Relaxed point defects in BeZnSi2P4 (I-4)

Each is one defect in a periodic cell, named by the atoms that it adds and removes. Nearby atoms may have rearranged, and its site needn't be the most stable one. Unless it was free, the lattice is the bulk crystal's, which may come from another functional.

One interstitial Zn atom (Be6P24Si12Zn7, charge +2), loosely relaxed in r2SCAN:
49
Lattice="2.6212 -7.8637 -5.1781 2.6212 7.8637 -5.1781 7.8637 -2.6212 5.1781" pbc="T T T"
Be 5.238 0.006 -10.337
Zn 5.186 -2.542 -7.822
Zn 5.247 2.62 -7.76
Si 7.817 -0.055 -7.681
P 6.576 -3.97 -6.468
P 3.874 -1.303 -6.384
P 9.128 -1.318 -6.407
P 6.617 1.306 -6.399
P 3.872 3.944 -6.423
Si 5.091 -5.26 -5.212
Be 7.893 -2.591 -5.161
Si 5.258 -0.004 -5.174
Si 10.478 -0.002 -5.157
Be 2.65 2.632 -5.17
Zn 7.873 -5.253 -4.999
P 3.944 1.351 -3.958
P 6.552 3.895 -3.975
P 6.395 -6.67 -3.948
P 3.907 -3.853 -3.942
P 9.324 -3.821 -3.917
P 6.535 -1.394 -3.935
P 11.786 -1.372 -3.924
P 9.189 1.386 -3.935
P 3.957 6.622 -3.944
Zn 7.936 -0.079 -2.653
Si 5.253 2.627 -2.696
Si 5.225 -2.624 -2.597
Zn 2.601 0.003 -2.619
Zn 7.853 -5.246 -2.478
Si 10.543 -2.556 -2.49
P 3.976 -1.312 -1.28
P 1.185 1.29 -1.287
P 6.542 1.347 -1.298
P 9.292 3.957 -1.279
P 9.238 -6.58 -1.231
P 6.462 -3.906 -1.243
P 9.243 -1.301 -1.199
Be 5.251 -5.244 0.007
Be 10.46 -5.229 0.005
Si 2.622 -2.611 -0.027
Si 7.845 -2.615 -0.005
Be 5.205 -0.044 -0.022
Si 8.004 2.65 -0.027
P 9.146 -3.986 1.219
P 6.541 -1.234 1.216
P 9.184 1.224 1.25
Si 7.89 -5.243 2.58
Zn 5.245 -2.62 2.571
Si 7.829 0 2.571

One interstitial Si atom (Be6P24Si13Zn6, charge +4), relaxed in r2SCAN:
49
Lattice="2.6212 -7.8637 -5.1781 2.6212 7.8637 -5.1781 7.8637 -2.6212 5.1781" pbc="T T T"
Be 5.237 0.006 -10.326
Zn 5.186 -2.45 -7.851
Zn 5.216 2.592 -7.749
Si 7.829 -0.045 -7.644
P 6.616 -4.044 -6.399
P 3.867 -1.303 -6.369
P 9.155 -1.304 -6.414
P 6.623 1.326 -6.398
P 3.871 3.938 -6.416
Si 5.007 -5.271 -5.228
Be 7.907 -2.517 -5.171
Si 5.265 0.009 -5.182
Be 2.671 2.639 -5.157
Si 10.461 0.011 -5.139
Si 7.868 -5.244 -4.97
P 6.392 -6.669 -4.046
P 9.328 -3.828 -3.991
P 3.947 1.339 -3.952
P 6.576 3.905 -3.979
P 4.013 6.655 -3.955
P 3.862 -3.871 -3.943
P 6.515 -1.398 -3.936
P 11.75 -1.397 -3.928
P 9.175 1.406 -3.916
Zn 7.97 -0.131 -2.688
Si 5.268 2.631 -2.742
Si 5.204 -2.645 -2.618
Zn 2.593 -0.01 -2.634
Zn 7.849 -5.248 -2.424
Si 10.535 -2.53 -2.442
P 6.449 -3.898 -1.254
P 3.959 -1.334 -1.311
P 1.161 1.263 -1.312
P 9.324 3.974 -1.288
P 9.238 -6.592 -1.235
P 9.227 -1.292 -1.161
P 6.511 1.427 -1.206
Be 5.258 -5.243 0.006
Be 10.445 -5.229 -0.002
Si 2.633 -2.625 -0.038
Si 7.836 -2.627 0.006
Be 5.187 -0.126 -0.048
Si 8.094 2.66 -0.021
P 9.144 -3.997 1.207
P 6.531 -1.236 1.209
P 9.224 1.219 1.289
Si 7.906 -5.244 2.585
Zn 5.258 -2.623 2.578
Si 7.817 -0.009 2.562

One interstitial Si atom (Be6P24Si13Zn6, charge +2), loosely relaxed in r2SCAN:
49
Lattice="2.6212 -7.8637 -5.1781 2.6212 7.8637 -5.1781 7.8637 -2.6212 5.1781" pbc="T T T"
Zn 5.218 -2.611 -7.746
Si 7.818 0.05 -7.745
P 6.619 -3.906 -6.408
P 3.868 -1.276 -6.401
P 9.1 -1.266 -6.398
P 6.605 1.341 -6.382
P 3.849 3.884 -6.439
Si 5.222 -5.185 -5.191
Be 2.638 -2.586 -5.156
Be 7.863 -2.632 -5.15
Si 5.241 0.02 -5.165
Si 5.148 5.248 -5.232
Be 2.63 -7.81 -5.125
Be 2.612 2.613 -5.147
P 6.527 3.905 -3.957
P 6.524 -6.555 -3.936
P 3.939 -3.843 -3.928
P 9.202 -3.85 -3.927
P 11.773 -1.358 -3.929
P 6.557 -1.348 -3.944
P 3.964 1.408 -3.922
P 9.177 1.392 -3.936
P 3.899 6.642 -3.925
Zn 2.641 -5.247 -2.601
Zn 7.891 -5.22 -2.581
Si 5.279 -2.617 -2.614
Si 10.492 -2.603 -2.566
Zn 7.891 -0.006 -2.597
Zn 2.608 0.067 -2.594
Si 5.233 2.665 -2.562
Zn 7.996 5.057 -2.346
P 4.004 -1.319 -1.27
P 6.557 1.39 -1.285
P 9.236 -6.527 -1.211
P 6.487 -3.921 -1.247
P 9.245 -1.305 -1.222
P 1.237 1.336 -1.211
P 9.368 3.827 -1.12
Be 5.307 0.161 -0.097
Si 7.88 -7.827 0.029
Be 5.264 -5.221 0.004
Si 7.891 -2.661 -0.034
Si 7.875 2.617 0.061
P 6.617 -1.24 1.24
P 9.174 -3.986 1.262
Si 4.266 -1.367 1.304
P 9.151 1.225 1.269
Si 7.896 -5.277 2.583
Si 7.867 0.045 2.667

One interstitial Si atom (Be6P24Si13Zn6, charge +3, atomic moments summing to 0.5 μB), relaxed in r2SCAN:
49
Lattice="2.6212 -7.8637 -5.1781 2.6212 7.8637 -5.1781 7.8637 -2.6212 5.1781" pbc="T T T"
Be 5.238 0.003 -10.332
Zn 5.192 -2.505 -7.833
Si 7.818 -0.052 -7.662
Zn 5.215 2.602 -7.747
P 6.588 -3.997 -6.432
P 3.865 -1.309 -6.384
P 9.139 -1.312 -6.41
P 6.617 1.318 -6.4
P 3.868 3.946 -6.415
Si 5.042 -5.243 -5.202
Be 7.875 -2.537 -5.171
Si 5.252 0.006 -5.182
Be 2.657 2.635 -5.174
Si 10.474 0.001 -5.148
Si 7.865 -5.256 -5.033
P 6.427 -6.641 -3.994
P 9.28 -3.861 -3.959
P 3.934 1.348 -3.962
P 6.577 3.9 -3.986
P 3.987 6.638 -3.95
P 3.87 -3.856 -3.927
P 6.517 -1.386 -3.937
P 11.766 -1.391 -3.928
P 9.19 1.398 -3.936
Zn 7.952 -0.09 -2.678
Si 5.263 2.63 -2.738
Si 5.214 -2.628 -2.602
Zn 2.601 0.005 -2.617
Si 10.535 -2.552 -2.477
Zn 7.853 -5.249 -2.426
P 3.973 -1.315 -1.288
P 1.181 1.283 -1.285
P 6.539 1.373 -1.26
P 9.302 3.959 -1.278
P 9.246 -6.594 -1.224
P 6.454 -3.9 -1.24
P 9.232 -1.3 -1.197
Be 5.258 -5.248 0
Be 10.452 -5.225 0.009
Si 2.631 -2.616 -0.031
Si 7.848 -2.62 0.002
Be 5.221 -0.1 -0.034
Si 8.054 2.635 -0.016
P 9.151 -3.986 1.219
P 6.548 -1.241 1.221
P 9.213 1.216 1.264
Si 7.898 -5.242 2.582
Zn 5.253 -2.622 2.579
Si 7.834 -0.004 2.572

One interstitial Si atom (Be6P24Si13Zn6, charge +1, atomic moments summing to 0.4 μB), loosely relaxed in r2SCAN:
49
Lattice="2.6212 -7.8637 -5.1781 2.6212 7.8637 -5.1781 7.8637 -2.6212 5.1781" pbc="T T T"
Zn 5.217 -2.619 -7.752
P 6.63 -3.918 -6.425
P 3.861 -1.287 -6.405
P 9.105 -1.265 -6.4
P 6.608 1.329 -6.396
P 3.876 3.921 -6.383
Si 5.195 -5.129 -5.173
Be 2.619 -2.586 -5.161
Be 7.868 -2.632 -5.166
Si 5.236 0.012 -5.17
Be 2.614 2.61 -5.154
Be 7.882 2.608 -5.166
Be 2.629 -7.809 -5.126
Si 5.234 5.265 -5.133
P 6.49 -6.523 -3.973
P 9.203 -3.857 -3.934
P 3.9 -3.802 -3.918
P 6.557 -1.361 -3.949
P 11.784 -1.356 -3.924
P 3.935 1.375 -3.926
P 9.194 1.385 -3.925
P 6.539 3.816 -3.922
P 3.888 6.645 -3.919
Si 5.206 -7.821 -2.582
Zn 2.624 -5.223 -2.578
Zn 7.87 -5.223 -2.592
Si 5.273 -2.608 -2.599
Si 10.496 -2.608 -2.574
Zn 7.902 -0.022 -2.601
Zn 2.593 0.059 -2.573
Si 5.222 2.614 -2.576
Si 10.53 2.585 -2.566
Zn 7.921 5.029 -2.406
P 4.012 -1.299 -1.254
P 6.573 1.379 -1.29
P 9.227 -6.534 -1.227
P 6.481 -3.929 -1.236
P 9.248 -1.327 -1.223
P 1.234 1.356 -1.201
P 9.351 3.865 -1.142
Be 5.29 0.242 -0.082
Si 7.877 -7.836 0.028
Si 7.911 -2.688 -0.011
Si 7.89 2.625 0.046
P 6.635 -1.262 1.217
Si 4.338 -1.249 1.236
P 9.191 -4.01 1.272
P 9.152 1.219 1.262
Si 7.858 0.028 2.648

P in place of one Be atom (Be5P25Si12Zn6, charge +3), relaxed in r2SCAN:
48
Lattice="2.6212 -7.8637 -5.1781 2.6212 7.8637 -5.1781 7.8637 -2.6212 5.1781" pbc="T T T"
Zn 5.18 -2.658 -7.734
P 6.61 -3.947 -6.429
P 3.872 -1.315 -6.399
P 9.076 -1.314 -6.433
P 6.605 1.318 -6.381
P 3.856 3.924 -6.424
Be 2.63 -2.634 -5.177
Be 7.834 -2.616 -5.161
Si 5.233 -0.005 -5.158
Be 2.625 2.602 -5.175
Si 5.266 -5.213 -5.12
P 6.547 -6.622 -3.944
P 3.94 -3.858 -3.935
P 9.179 -3.863 -3.945
P 6.537 -1.371 -3.933
P 11.765 -1.347 -3.905
P 3.939 1.384 -3.932
P 9.194 1.365 -3.932
P 6.524 3.875 -3.929
P 3.943 6.585 -3.898
Zn 2.678 -5.221 -2.567
Zn 7.855 -5.235 -2.593
Si 5.262 -2.624 -2.587
Zn 2.662 -0.064 -2.636
Zn 7.87 -0.015 -2.599
Si 5.236 2.619 -2.582
Si 5.248 -7.785 -2.55
Si 10.466 -2.687 -2.547
P 9.248 -6.555 -1.257
P 9.26 -1.312 -1.257
P 1.283 1.322 -1.296
P 6.506 1.326 -1.262
P 9.203 3.904 -1.293
P 6.488 -3.931 -1.245
P 4.021 -1.314 -1.248
Si 7.831 -7.827 -0.08
Si 2.655 -2.645 -0.072
Be 5.254 -5.223 0.012
Si 7.876 -2.632 -0.041
Be 5.255 0.006 -0.005
Si 7.823 2.586 0.056
P 9.177 -3.994 1.205
P 6.571 -1.264 1.195
P 9.169 1.22 1.238
Si 7.935 -5.261 2.541
Zn 5.212 -2.559 2.535
Si 7.799 0.005 2.548
P 7.863 -2.625 5.168

P in place of one Be atom (Be5P25Si12Zn6, charge +1), loosely relaxed in r2SCAN:
48
Lattice="2.6212 -7.8637 -5.1781 2.6212 7.8637 -5.1781 7.8637 -2.6212 5.1781" pbc="T T T"
P 5.296 0.016 -10.175
Zn 5.223 -2.662 -7.764
Si 7.865 -0.037 -7.789
P 3.871 -1.276 -6.473
P 6.608 1.285 -6.482
P 6.615 -3.959 -6.431
P 9.088 -1.289 -6.417
P 3.884 3.911 -6.411
Si 5.25 -5.24 -5.159
Be 7.844 -2.613 -5.184
Si 5.244 0.005 -5.211
Si 10.349 0.119 -5.188
Be 2.623 2.612 -5.159
P 6.527 -6.64 -3.952
P 3.944 -3.857 -3.965
P 6.543 -1.36 -3.962
P 9.171 -3.846 -3.947
P 11.572 -1.187 -3.941
P 3.961 1.37 -3.938
P 9.112 1.47 -3.909
P 6.642 3.787 -3.923
P 4.119 6.367 -3.942
Zn 2.613 -5.237 -2.629
Zn 7.853 -5.239 -2.618
Si 5.265 -2.616 -2.617
Si 10.437 -2.588 -2.586
Zn 2.658 -0.056 -2.615
Zn 7.856 0.008 -2.594
Si 5.267 2.608 -2.587
P 6.489 -3.92 -1.268
P 4.03 -1.349 -1.254
P 1.253 1.316 -1.296
P 9.207 -6.545 -1.24
P 9.224 -1.304 -1.224
P 6.504 1.332 -1.223
P 9.282 3.948 -1.221
Be 5.251 -5.247 -0.043
Be 10.493 -5.231 -0.038
Si 2.759 -2.754 -0.026
Si 7.851 -2.625 -0.013
Be 5.246 -0.005 0.001
Si 7.853 2.628 0.054
P 9.174 -3.995 1.212
P 6.542 -1.263 1.23
P 9.139 1.223 1.259
Si 7.924 -5.238 2.59
Zn 5.24 -2.593 2.607
Si 7.786 0 2.589

P in place of one Be atom (Be5P25Si12Zn6, charge +2, atomic moments summing to 0.4 μB), relaxed in r2SCAN:
48
Lattice="2.6212 -7.8637 -5.1781 2.6212 7.8637 -5.1781 7.8637 -2.6212 5.1781" pbc="T T T"
P 5.261 0 -10.269
Zn 5.203 -2.656 -7.751
P 6.609 -3.959 -6.433
P 3.873 -1.292 -6.434
P 9.08 -1.301 -6.423
P 6.611 1.301 -6.432
P 3.869 3.923 -6.417
Be 2.631 -2.621 -5.197
Be 7.837 -2.619 -5.176
Si 5.242 0.002 -5.182
Be 2.623 2.608 -5.171
Si 5.253 -5.232 -5.139
P 6.542 -6.629 -3.949
P 3.941 -3.859 -3.949
P 9.177 -3.854 -3.948
P 6.541 -1.368 -3.948
P 11.652 -1.244 -3.917
P 3.945 1.376 -3.937
P 9.147 1.421 -3.921
P 6.585 3.827 -3.923
P 4.052 6.463 -3.917
Si 5.249 -7.84 -2.582
Zn 2.647 -5.228 -2.592
Zn 7.858 -5.236 -2.605
Si 5.263 -2.621 -2.602
Si 10.454 -2.637 -2.568
Zn 2.66 -0.062 -2.626
Zn 7.862 -0.003 -2.597
Si 5.252 2.607 -2.585
P 6.488 -3.926 -1.258
P 1.261 1.31 -1.294
P 9.244 3.931 -1.266
P 9.228 -6.552 -1.246
P 4.026 -1.331 -1.25
P 9.241 -1.31 -1.243
P 6.508 1.329 -1.239
Si 7.775 -7.783 -0.042
Be 5.253 -5.233 -0.012
Si 2.713 -2.703 -0.046
Si 7.861 -2.627 -0.029
Be 5.254 0.001 -0.002
Si 7.844 2.611 0.052
P 9.175 -3.994 1.207
P 6.557 -1.263 1.216
P 9.155 1.223 1.247
Si 7.926 -5.25 2.562
Zn 5.219 -2.574 2.57
Si 7.794 0.004 2.569

Be in place of one P atom (Be7P23Si12Zn6, charge +1), loosely relaxed in r2SCAN:
48
Lattice="2.6212 -7.8637 -5.1781 2.6212 7.8637 -5.1781 7.8637 -2.6212 5.1781" pbc="T T T"
Zn 5.299 -2.604 -7.706
Si 7.851 0.01 -7.741
P 6.697 -3.998 -6.401
P 3.842 -1.295 -6.419
P 9.098 -1.283 -6.403
P 6.598 1.317 -6.419
P 3.822 3.948 -6.423
Be 2.623 -7.82 -5.154
Si 5.246 -5.236 -5.197
Be 2.615 -2.612 -5.161
Be 7.893 -2.632 -5.164
Si 5.2 0.016 -5.212
Si 5.179 5.233 -5.168
P 6.472 -1.379 -3.964
P 3.868 1.366 -4.015
P 6.543 -6.597 -3.92
P 3.946 -3.872 -3.945
P 9.204 -3.841 -3.908
P 11.761 -1.339 -3.927
P 9.157 1.434 -3.932
P 6.509 3.874 -3.947
P 3.937 6.639 -3.922
Zn 7.922 -0.109 -2.748
Si 5.213 2.519 -2.687
Zn 2.605 -5.217 -2.589
Zn 7.883 -5.216 -2.579
Si 5.224 -2.633 -2.584
Si 10.476 -2.583 -2.579
Zn 2.589 0.02 -2.612
Si 10.463 2.662 -2.563
Zn 7.831 5.238 -2.573
P 3.936 -1.347 -1.262
P 9.229 -6.542 -1.22
P 6.469 -3.918 -1.246
P 9.193 -1.28 -1.213
P 1.244 1.327 -1.233
Be 6.564 1.627 -1.219
P 9.258 3.973 -1.211
Si 7.846 -7.841 0.006
Be 5.206 -5.211 -0.006
Si 7.841 -2.632 -0.011
Be 10.441 0.038 0.005
Si 7.943 2.636 0.085
Be 4.973 -0.31 0.252
P 9.138 -3.993 1.237
P 6.596 -1.226 1.242
P 9.228 1.268 1.333
Si 7.875 0.039 2.623

Be in place of one P atom (Be7P23Si12Zn6, charge +3), loosely relaxed in r2SCAN:
48
Lattice="2.6212 -7.8637 -5.1781 2.6212 7.8637 -5.1781 7.8637 -2.6212 5.1781" pbc="T T T"
Zn 5.211 -2.535 -7.84
P 6.657 -3.998 -6.398
P 3.88 -1.314 -6.39
P 9.151 -1.307 -6.432
P 6.655 1.303 -6.446
P 3.866 3.902 -6.418
Si 5.14 -5.283 -5.241
Be 7.915 -2.585 -5.171
Be 13.095 -2.635 -5.169
Si 5.293 -0.005 -5.212
Be 2.628 2.636 -5.157
Si 5.225 5.204 -5.199
P 6.558 -6.595 -4.051
P 3.931 -3.89 -3.971
P 9.279 -3.823 -3.952
P 6.591 3.861 -3.952
P 4 6.627 -3.957
P 6.528 -1.407 -3.946
P 11.789 -1.377 -3.946
P 3.986 1.327 -3.924
P 9.195 1.399 -3.948
Zn 8.061 -0.194 -2.774
Si 5.222 2.674 -2.694
Si 5.283 -7.885 -2.568
Zn 2.635 -5.258 -2.599
Zn 7.898 -5.226 -2.593
Si 5.242 -2.671 -2.618
Zn 2.595 -0.017 -2.636
Si 10.546 -2.571 -2.532
P 9.237 -6.568 -1.263
P 6.487 -3.948 -1.279
P 3.956 -1.383 -1.312
P 1.204 1.271 -1.297
P 9.25 3.897 -1.259
P 9.247 -1.319 -1.175
Si 7.873 -7.858 -0.003
Be 5.262 -5.257 -0.023
Be 10.471 -5.256 -0.007
Si 7.851 -2.666 -0.021
Be 5.468 2.642 0.003
Si 7.876 2.606 -0.046
Be 5.05 -0.292 0.126
P 9.152 -4.02 1.221
P 6.577 -1.265 1.206
P 9.153 1.229 1.244
Si 7.887 -5.259 2.596
Zn 5.27 -2.634 2.586
Si 7.841 -0.005 2.574

Be in place of one P atom (Be7P23Si12Zn6, charge +2, atomic moments summing to 0.5 μB), loosely relaxed in r2SCAN:
48
Lattice="2.6212 -7.8637 -5.1781 2.6212 7.8637 -5.1781 7.8637 -2.6212 5.1781" pbc="T T T"
Zn 5.249 -2.549 -7.796
P 6.689 -4.035 -6.431
P 3.862 -1.302 -6.408
P 9.145 -1.307 -6.434
P 6.651 1.303 -6.446
P 3.857 3.911 -6.425
Si 5.175 -5.269 -5.252
Be 7.899 -2.602 -5.179
Si 5.251 0.006 -5.217
Be 2.628 2.644 -5.15
Si 5.227 5.187 -5.181
P 6.576 -6.594 -4.052
P 3.937 -3.893 -3.98
P 6.505 -1.399 -3.965
P 3.949 1.347 -3.966
P 3.996 6.628 -3.956
P 9.273 -3.792 -3.931
P 11.787 -1.365 -3.949
P 9.187 1.401 -3.949
P 6.562 3.837 -3.941
Zn 7.992 -0.154 -2.761
Si 5.283 -7.882 -2.575
Zn 2.632 -5.25 -2.6
Zn 7.904 -5.206 -2.614
Si 5.235 -2.665 -2.622
Zn 2.606 -0.018 -2.644
Si 5.323 2.492 -2.629
Si 10.493 2.615 -2.577
Si 10.525 -2.539 -2.528
P 9.23 -6.564 -1.272
P 6.487 -3.94 -1.283
P 3.951 -1.388 -1.303
P 1.216 1.277 -1.29
P 9.224 -1.285 -1.183
P 9.243 3.902 -1.241
Be 5.55 2.6 -0.069
Si 7.868 -7.856 -0.009
Be 10.469 -5.252 -0.012
Be 5.252 -5.24 -0.018
Si 7.853 -2.657 -0.025
Si 7.879 2.614 0.017
Be 10.477 5.229 0.006
Be 5.057 -0.297 0.12
P 9.145 -4.019 1.217
P 6.581 -1.266 1.211
P 9.18 1.243 1.277
Zn 5.258 -2.651 2.575
Si 7.852 -0.003 2.578

Zn in place of one P atom (Be6P23Si12Zn7, charge +1), loosely relaxed in r2SCAN:
48
Lattice="2.6212 -7.8637 -5.1781 2.6212 7.8637 -5.1781 7.8637 -2.6212 5.1781" pbc="T T T"
Zn 5.33 -2.6 -7.686
P 6.72 -4.002 -6.406
P 3.855 -1.293 -6.43
P 9.123 -1.283 -6.421
P 6.618 1.309 -6.436
P 3.838 3.938 -6.438
Be 2.647 -7.83 -5.165
Si 5.261 -5.237 -5.214
Be 2.629 -2.614 -5.176
Be 7.918 -2.633 -5.178
Si 5.213 0.014 -5.228
Si 5.196 5.224 -5.184
P 3.85 1.355 -4.055
P 3.957 -3.879 -3.959
P 6.481 -1.394 -3.989
P 6.517 3.857 -3.954
P 6.563 -6.596 -3.939
P 9.234 -3.824 -3.908
P 11.783 -1.344 -3.943
P 9.173 1.425 -3.948
P 3.956 6.627 -3.93
Zn 7.96 -0.154 -2.797
Si 5.166 2.521 -2.729
Si 5.252 -7.859 -2.582
Zn 2.622 -5.226 -2.603
Zn 7.904 -5.21 -2.6
Si 5.237 -2.641 -2.601
Si 10.495 -2.57 -2.58
Zn 2.596 0.009 -2.627
Zn 7.848 5.233 -2.592
P 6.479 -3.927 -1.26
P 3.95 -1.354 -1.279
P 9.245 -6.544 -1.24
P 9.203 -1.282 -1.228
P 1.26 1.32 -1.244
P 9.28 3.97 -1.225
Zn 6.507 1.448 -1.126
Si 7.869 -7.841 -0.007
Be 5.218 -5.222 -0.018
Si 7.853 -2.638 -0.03
Be 10.444 0.045 -0.018
Si 8.012 2.662 0.14
Be 4.98 -0.316 0.234
P 9.146 -4 1.222
P 6.619 -1.214 1.215
P 9.283 1.266 1.352
Si 7.858 -5.212 2.603
Si 7.902 0.041 2.613

Zn in place of one P atom (Be6P23Si12Zn7, charge -1), relaxed in r2SCAN:
48
Lattice="2.6212 -7.8637 -5.1781 2.6212 7.8637 -5.1781 7.8637 -2.6212 5.1781" pbc="T T T"
Zn 5.293 -2.631 -7.692
P 6.719 -4 -6.4
P 3.833 -1.282 -6.414
P 9.084 -1.269 -6.383
P 6.582 1.32 -6.404
P 3.806 3.957 -6.413
Si 5.292 -5.243 -5.179
Be 2.608 -2.612 -5.152
Si 5.17 0.042 -5.191
Be 2.636 -7.808 -5.128
Be 7.875 -2.623 -5.15
Si 10.439 0.045 -5.145
P 6.453 -1.372 -3.963
P 3.875 1.436 -4.009
P 6.503 3.954 -3.993
P 6.565 -6.643 -3.934
P 3.958 -3.874 -3.943
P 9.203 -3.829 -3.903
P 11.743 -1.325 -3.907
P 9.12 1.446 -3.895
P 3.928 6.644 -3.908
Zn 7.834 -0.08 -2.678
Si 5.32 2.566 -2.721
Si 5.232 -7.831 -2.566
Zn 2.599 -5.202 -2.575
Zn 7.864 -5.223 -2.598
Si 5.199 -2.602 -2.566
Si 10.444 -2.57 -2.556
Zn 2.621 0.059 -2.606
Si 10.451 2.683 -2.54
Zn 7.834 5.208 -2.521
P 9.218 -6.547 -1.212
P 6.469 -3.903 -1.246
P 3.943 -1.296 -1.248
P 9.173 -1.271 -1.197
P 1.252 1.346 -1.21
P 9.275 3.986 -1.154
Zn 6.293 1.342 -1.019
Be 5.194 -5.182 0
Si 2.57 -2.575 -0.038
Si 7.821 -2.612 0.032
Be 10.416 0.051 0.014
Si 7.908 2.638 0.048
Be 5.164 -0.174 0.102
P 9.141 -3.98 1.253
P 6.549 -1.294 1.327
P 9.194 1.273 1.34
Si 7.859 0.011 2.622

Zn in place of one P atom (Be6P23Si12Zn7, charge -3), relaxed in r2SCAN:
48
Lattice="2.6212 -7.8637 -5.1781 2.6212 7.8637 -5.1781 7.8637 -2.6212 5.1781" pbc="T T T"
Zn 5.265 -2.628 -7.764
P 6.652 -3.916 -6.447
P 3.876 -1.3 -6.434
P 9.108 -1.261 -6.421
P 6.581 1.302 -6.411
P 3.823 3.942 -6.431
Be 2.641 -7.83 -5.171
Si 5.318 -5.231 -5.21
Be 2.658 -2.63 -5.183
Be 7.883 -2.615 -5.177
Si 5.199 0.017 -5.172
Be 7.828 2.645 -5.157
P 6.59 -6.639 -3.959
P 9.244 -3.841 -3.953
P 6.539 -1.362 -3.975
P 3.896 1.437 -4
P 6.483 3.896 -3.958
P 3.988 -3.881 -3.939
P 11.762 -1.353 -3.936
P 9.149 1.37 -3.918
P 3.954 6.64 -3.945
Si 5.24 -7.818 -2.588
Zn 2.609 -5.221 -2.596
Zn 7.915 -5.221 -2.634
Si 5.263 -2.588 -2.591
Si 10.465 -2.611 -2.567
Zn 2.656 0.033 -2.623
Zn 7.86 -0.018 -2.556
Si 5.264 2.56 -2.588
Si 10.447 2.643 -2.573
Zn 7.858 5.201 -2.564
P 9.292 -6.563 -1.258
P 6.494 -3.924 -1.249
P 3.994 -1.304 -1.249
P 9.253 -1.328 -1.248
Zn 6.384 1.183 -1.181
P 1.279 1.331 -1.236
P 9.267 3.942 -1.186
Si 2.612 -2.605 -0.054
Si 7.845 2.529 -0.082
Si 7.859 -7.814 0
Si 7.876 -2.619 -0.005
Be 10.434 0.015 -0.021
Be 5.191 -0.146 0.09
P 9.165 -4.012 1.236
P 9.2 1.265 1.242
P 6.594 -1.296 1.292
Si 7.919 0.014 2.578

Zn in place of one P atom (Be6P23Si12Zn7, charge -2, atomic moments summing to 0.4 μB), relaxed in r2SCAN:
48
Lattice="2.6212 -7.8637 -5.1781 2.6212 7.8637 -5.1781 7.8637 -2.6212 5.1781" pbc="T T T"
Zn 5.281 -2.625 -7.74
P 6.681 -3.944 -6.44
P 3.865 -1.292 -6.43
P 9.114 -1.275 -6.419
P 6.599 1.303 -6.421
P 3.827 3.941 -6.431
Be 2.653 -7.83 -5.164
Si 5.314 -5.236 -5.209
Be 2.645 -2.63 -5.177
Be 7.888 -2.624 -5.179
Si 5.203 0.022 -5.187
Be 7.836 2.651 -5.175
P 6.589 -6.644 -3.966
P 6.515 -1.378 -3.975
P 3.899 1.429 -4.016
P 6.507 3.912 -3.982
P 3.983 -3.886 -3.947
P 9.238 -3.846 -3.948
P 11.767 -1.351 -3.936
P 9.149 1.39 -3.919
P 3.954 6.636 -3.938
Si 5.291 2.568 -2.655
Si 5.254 -7.831 -2.593
Zn 2.613 -5.223 -2.595
Zn 7.9 -5.226 -2.633
Si 5.243 -2.601 -2.589
Si 10.467 -2.603 -2.576
Zn 2.653 0.037 -2.628
Zn 7.837 -0.046 -2.6
Si 10.465 2.65 -2.575
Zn 7.867 5.195 -2.559
P 6.491 -3.926 -1.26
P 3.979 -1.31 -1.255
P 9.262 -6.56 -1.248
P 9.225 -1.316 -1.237
P 1.279 1.33 -1.236
P 9.287 3.952 -1.185
Zn 6.367 1.245 -1.132
Si 2.604 -2.601 -0.051
Si 7.853 -7.827 0.004
Si 7.86 -2.628 -0.001
Be 10.434 0.019 -0.015
Si 7.886 2.576 -0.03
Be 5.193 -0.166 0.081
P 9.166 -4.003 1.232
P 6.586 -1.302 1.293
P 9.207 1.262 1.283
Si 7.899 0.002 2.589

Si in place of one Be atom (Be5P24Si13Zn6, charge +2), loosely relaxed in r2SCAN:
48
Lattice="2.6212 -7.8637 -5.1781 2.6212 7.8637 -5.1781 7.8637 -2.6212 5.1781" pbc="T T T"
Zn 5.203 -2.656 -7.744
P 6.621 -3.943 -6.422
P 3.871 -1.312 -6.411
P 9.096 -1.307 -6.422
P 6.613 1.31 -6.4
P 3.856 3.934 -6.418
Be 2.629 -2.627 -5.176
Be 7.849 -2.615 -5.166
Si 5.24 -0.004 -5.173
Be 2.623 2.606 -5.175
Si 5.266 -5.216 -5.142
P 6.545 -6.622 -3.944
P 3.943 -3.863 -3.937
P 9.184 -3.864 -3.945
P 6.537 -1.372 -3.938
P 11.749 -1.339 -3.898
P 3.946 1.376 -3.942
P 9.19 1.37 -3.941
P 6.529 3.864 -3.94
P 3.972 6.577 -3.891
Si 5.259 -7.815 -2.555
Zn 2.657 -5.22 -2.567
Zn 7.859 -5.237 -2.595
Si 10.465 -2.664 -2.554
Si 5.255 -2.623 -2.589
Zn 2.654 -0.044 -2.629
Zn 7.869 -0.009 -2.599
Si 5.238 2.616 -2.586
P 9.248 -6.556 -1.252
P 1.287 1.347 -1.296
P 6.49 1.314 -1.256
P 9.197 3.886 -1.299
P 6.486 -3.928 -1.246
P 4.011 -1.319 -1.247
P 9.247 -1.316 -1.248
Si 7.842 -7.832 -0.052
Be 5.25 -5.232 0.006
Si 2.647 -2.643 -0.048
Si 7.866 -2.628 -0.029
Be 5.247 0 -0.002
Si 7.827 2.594 0.027
P 9.168 -3.994 1.215
P 6.565 -1.261 1.214
P 9.161 1.234 1.231
Si 7.911 -5.263 2.55
Zn 5.209 -2.585 2.545
Si 7.82 0.011 2.554
Si 7.863 -2.625 5.172
